Relaxed structures: R-3 ZnPdF6(0001) on P-3m1 ZrS2(0001)

4 cells of ZnPdF6(0001) on 7 of ZrS2(0001), with [11-20] along [5-4-10]; the film is strained by +0.0% and +0.0% in the plane and +0.4% along its normal. The learned potential PET-MAD placed the film on the substrate, for up to three pairs of terminations. DFT then relaxed up to 6 Å on each side of the interface, with the rest of the substrate held and the rest of the film rigid, and the same atoms of each slab alone.

The interface (96 F, 16 Pd, 56 S, 16 Zn and 28 Zr atoms), relaxed in r2SCAN+rVV10:
212
Lattice="-1.8389 9.5554 0 -7.3558 -6.3703 0 0 0 53.76" pbc="T T F"
S -7.357 -2.131 7.332
S -3.679 -2.131 7.332
S -5.518 1.054 7.332
S -1.84 1.054 7.332
S -7.357 4.239 7.332
S -3.679 4.239 7.332
S -1.84 7.425 7.332
Zr -5.521 -3.198 8.77
Zr -7.359 -0.012 8.77
Zr -3.682 -0.012 8.77
Zr -5.521 3.173 8.77
Zr -1.843 3.173 8.77
Zr -3.682 6.358 8.77
Zr -1.843 9.543 8.77
S -7.356 -4.251 10.204
S -5.517 -1.066 10.204
S -1.839 -1.066 10.204
S -7.356 2.119 10.204
S -3.678 2.119 10.204
S -5.517 5.305 10.204
S -1.839 5.305 10.204
S -7.356 -2.123 13.126
S -3.678 -2.123 13.126
S -5.517 1.062 13.126
S -1.839 1.062 13.126
S -7.356 4.247 13.126
S -3.678 4.247 13.126
S -1.839 7.432 13.126
Zr -5.517 -3.185 14.566
Zr -7.356 0 14.566
Zr -3.678 0 14.566
Zr 0 0 14.566
Zr -5.517 3.185 14.566
Zr -1.839 3.185 14.566
Zr -3.678 6.37 14.566
S -7.356 -4.247 16.007
S -5.517 -1.062 16.007
S -1.839 -1.062 16.007
S -7.356 2.123 16.007
S -3.678 2.123 16.007
S -5.517 5.309 16.007
S -1.839 5.309 16.007
S -7.356 -2.123 18.982
S -3.678 -2.123 18.982
S -5.517 1.062 18.982
S -1.839 1.062 18.982
S -7.356 4.247 18.982
S -3.678 4.247 18.982
S -1.839 7.432 18.982
Zr -5.517 -3.185 20.423
Zr -7.356 0 20.423
Zr -3.678 0 20.423
Zr 0 0 20.423
Zr -5.517 3.185 20.423
Zr -1.839 3.185 20.423
Zr -3.678 6.37 20.423
S -7.356 -4.247 21.864
S -5.517 -1.062 21.864
S -1.839 -1.062 21.864
S -7.356 2.123 21.864
S -3.678 2.123 21.864
S -5.517 5.309 21.864
S -1.839 5.309 21.864
S -7.396 -2.115 24.77
S -3.702 -2.112 24.787
S -5.541 1.056 24.779
S -1.883 1.072 24.778
S -7.382 4.246 24.757
S -3.703 4.263 24.786
S -1.881 7.425 24.777
Zr -5.55 -3.188 26.195
Zr -7.396 0.006 26.215
Zr -0.037 0.006 26.204
Zr -5.538 3.187 26.214
Zr -1.873 3.19 26.242
Zr -3.703 0.008 26.251
Zr -3.714 6.378 26.262
S -7.378 -4.247 27.625
S -7.384 2.133 27.627
S -5.568 5.309 27.65
S -5.562 -1.067 27.657
S -1.858 -1.047 27.652
S -3.711 2.133 27.66
S -1.864 5.312 27.667
F -5.606 -4.36 30.284
F -7.282 -2.312 30.328
F -6.522 0.467 30.284
F -3.35 0.762 30.325
F -5.173 3.142 30.329
F -4.189 -1.712 30.352
F -8.237 2.508 30.45
F -2.538 3.608 30.427
F -4.254 5.614 30.362
F -1.718 6.316 30.367
F -1.575 -1.2 30.538
F -0.864 1.5 30.457
Zn -5.881 -1.172 31.1
Zn -6.815 3.615 31.234
Pd -7.058 -3.85 31.463
Pd -3.048 -0.657 31.501
Pd -7.97 0.925 31.483
Pd -3.966 4.142 31.465
F -5.723 -2.754 32.499
F -7.491 -0.665 32.522
F -4.743 -0.118 32.488
F -5.626 4.672 32.525
F -6.582 -5.401 32.585
F -6.65 2.014 32.565
F -3.828 2.568 32.649
F -2.86 5.177 32.638
F -2.891 -2.197 32.717
F -1.978 0.408 32.683
F -1.073 3.044 32.697
F -1.976 7.787 32.734
Zn -4.109 -3.283 33.784
Zn -0.467 -0.13 33.82
Zn -5.01 1.488 33.774
Zn -1.379 4.653 33.819
F -7.158 -2.177 34.948
F -4.496 -1.712 34.947
F -3.48 1.008 34.948
F -0.818 1.473 34.947
F -8.077 2.601 34.948
F -5.416 3.066 34.947
F -4.4 5.786 34.948
F -1.738 6.251 34.947
F -5.307 -4.418 34.953
F -1.629 -1.233 34.953
F -6.226 0.36 34.953
F -2.548 3.545 34.953
Pd -5.96 -1.179 36.072
Pd -2.282 2.006 36.072
Pd -6.879 3.599 36.072
Pd -3.202 6.784 36.072
F -6.502 -5.419 37.197
F -5.689 -2.718 37.189
F -2.824 -2.234 37.197
F -7.422 -0.642 37.197
F -4.761 -0.18 37.193
F -2.011 0.467 37.189
F -6.608 2.06 37.189
F -3.744 2.544 37.197
F -1.083 3.005 37.193
F -5.681 4.597 37.193
F -2.93 5.245 37.189
F -2.003 7.783 37.193
Zn -6.879 -3.831 38.355
Zn -3.201 -0.646 38.355
Zn -7.798 0.946 38.355
Zn -4.12 4.131 38.355
F -5.319 -4.3 39.514
F -7.255 -2.243 39.512
F -4.387 -1.763 39.519
F -1.641 -1.115 39.514
F -6.238 0.478 39.514
F -3.577 0.942 39.512
F -0.709 1.422 39.519
F -8.174 2.535 39.512
F -5.307 3.014 39.519
F -2.561 3.663 39.514
F -4.496 5.72 39.512
F -1.629 6.199 39.519
Pd -4.121 -3.302 40.637
Pd -0.443 -0.117 40.637
Pd -5.04 1.475 40.637
Pd -1.363 4.66 40.637
F -6.6 -5.489 41.759
F -5.583 -2.765 41.763
F -2.922 -2.304 41.759
F -7.52 -0.711 41.759
F -4.769 -0.064 41.755
F -1.905 0.42 41.763
F -6.502 2.013 41.763
F -3.842 2.474 41.759
F -1.091 3.121 41.755
F -5.689 4.714 41.755
F -2.824 5.198 41.763
F -2.011 7.899 41.755
Zn -5.982 -1.194 42.905
Zn -2.261 2.019 42.871
Zn -6.902 3.584 42.905
Zn -3.18 6.797 42.871
F -7.16 -2.273 44.047
F -1.673 -1.145 44.012
F -0.76 1.499 44.042
F -8.079 2.505 44.047
F -2.593 3.632 44.012
F -1.679 6.277 44.042
F -5.343 -4.364 44.189
F -4.357 -1.715 44.193
F -6.262 0.413 44.189
F -3.49 0.941 44.181
F -5.276 3.063 44.193
F -4.409 5.718 44.181
Pd -7.018 -3.847 45.237
Pd -7.937 0.931 45.237
Pd -3.025 -0.626 45.264
Pd -3.944 4.152 45.264
Zn -4.186 -3.314 45.529
Zn -5.105 1.464 45.529
F -1.102 3.043 46.248
F -2.021 7.821 46.248
F -6.702 -5.319 46.324
F -7.621 -0.541 46.324
F -1.885 0.36 46.318
F -2.805 5.138 46.318
F -5.848 -2.838 46.387
F -2.797 -2.168 46.351
F -4.459 -0.131 46.446
F -6.767 1.94 46.387
F -3.717 2.61 46.351
F -5.378 4.646 46.446

The strained slab of R-3 ZnPdF6(0001) alone (96 F, 16 Pd and 16 Zn atoms), relaxed in r2SCAN+rVV10:
128
Lattice="-1.8389 9.5554 0 -7.3558 -6.3703 0 0 0 30.24" pbc="T T F"
F -5.637 -4.341 7.037
F -6.556 0.437 7.037
F -7.3 -2.308 7.147
F -4.22 -1.644 7.094
F -8.219 2.47 7.147
F -5.139 3.135 7.094
F -3.368 0.838 7.156
F -0.857 1.522 7.197
F -4.287 5.617 7.157
F -1.776 6.3 7.198
F -1.601 -1.141 7.258
F -2.52 3.638 7.258
Zn -5.888 -1.165 7.908
Zn -6.807 3.613 7.908
Pd -7.061 -3.85 8.228
Pd -7.981 0.927 8.228
Pd -3.058 -0.627 8.253
Pd -3.978 4.151 8.253
F -6.595 -5.411 9.305
F -5.733 -2.755 9.281
F -7.514 -0.633 9.305
F -4.75 -0.116 9.28
F -6.652 2.023 9.282
F -5.669 4.662 9.28
F -2.904 -2.194 9.449
F -3.823 2.584 9.449
F -1.978 0.411 9.452
F -1.055 3.032 9.476
F -2.897 5.189 9.452
F -1.975 7.81 9.476
Zn -4.102 -3.281 10.53
Zn -5.022 1.497 10.53
Zn -0.471 -0.124 10.579
Zn -1.39 4.654 10.579
F -5.312 -4.414 11.719
F -7.163 -2.173 11.714
F -4.501 -1.708 11.712
F -1.634 -1.229 11.719
F -6.231 0.364 11.719
F -3.485 1.012 11.714
F -0.823 1.477 11.712
F -8.082 2.605 11.714
F -5.421 3.069 11.712
F -2.553 3.549 11.719
F -4.404 5.79 11.714
F -1.743 6.254 11.712
Pd -5.965 -1.175 12.837
Pd -2.287 2.01 12.837
Pd -6.884 3.602 12.837
Pd -3.206 6.787 12.837
F -6.507 -5.416 13.963
F -5.693 -2.714 13.955
F -2.829 -2.231 13.963
F -7.426 -0.638 13.963
F -4.766 -0.177 13.959
F -2.016 0.471 13.955
F -6.613 2.063 13.955
F -3.749 2.547 13.963
F -1.088 3.009 13.959
F -5.686 4.601 13.959
F -2.935 5.249 13.955
F -2.008 7.786 13.959
Zn -6.884 -3.828 15.12
Zn -3.206 -0.643 15.12
Zn -7.803 0.95 15.12
Zn -4.125 4.135 15.12
F -5.324 -4.296 16.279
F -7.26 -2.239 16.278
F -4.392 -1.76 16.284
F -1.646 -1.111 16.279
F -6.243 0.481 16.279
F -3.582 0.946 16.278
F -0.714 1.425 16.284
F -8.179 2.538 16.278
F -5.312 3.018 16.284
F -2.566 3.666 16.279
F -4.501 5.723 16.278
F -1.634 6.203 16.284
Pd -4.126 -3.299 17.403
Pd -0.448 -0.114 17.403
Pd -5.045 1.479 17.403
Pd -1.367 4.664 17.403
F -6.605 -5.485 18.524
F -5.588 -2.761 18.529
F -2.927 -2.3 18.524
F -7.525 -0.707 18.524
F -4.774 -0.06 18.52
F -1.91 0.424 18.529
F -6.507 2.016 18.529
F -3.847 2.478 18.524
F -1.096 3.125 18.52
F -5.693 4.718 18.52
F -2.829 5.202 18.529
F -2.015 7.903 18.52
Zn -2.266 2.023 19.637
Zn -3.185 6.801 19.637
Zn -5.987 -1.19 19.671
Zn -6.907 3.588 19.671
F -7.165 -2.269 20.813
F -1.678 -1.142 20.777
F -0.765 1.503 20.808
F -8.084 2.508 20.813
F -2.598 3.636 20.777
F -1.684 6.28 20.808
F -3.495 0.944 20.947
F -4.414 5.722 20.947
F -5.348 -4.361 20.955
F -4.361 -1.711 20.959
F -6.267 0.417 20.955
F -5.281 3.066 20.959
Pd -7.023 -3.843 22.003
Pd -3.03 -0.623 22.03
Pd -7.942 0.934 22.003
Pd -3.949 4.155 22.03
Zn -4.191 -3.31 22.294
Zn -5.11 1.467 22.294
F -1.107 3.046 23.014
F -2.026 7.824 23.014
F -6.707 -5.316 23.089
F -2.802 -2.164 23.117
F -7.626 -0.538 23.089
F -1.89 0.363 23.084
F -3.722 2.613 23.117
F -2.81 5.141 23.084
F -5.853 -2.834 23.153
F -4.464 -0.128 23.212
F -6.772 1.943 23.153
F -5.383 4.65 23.212
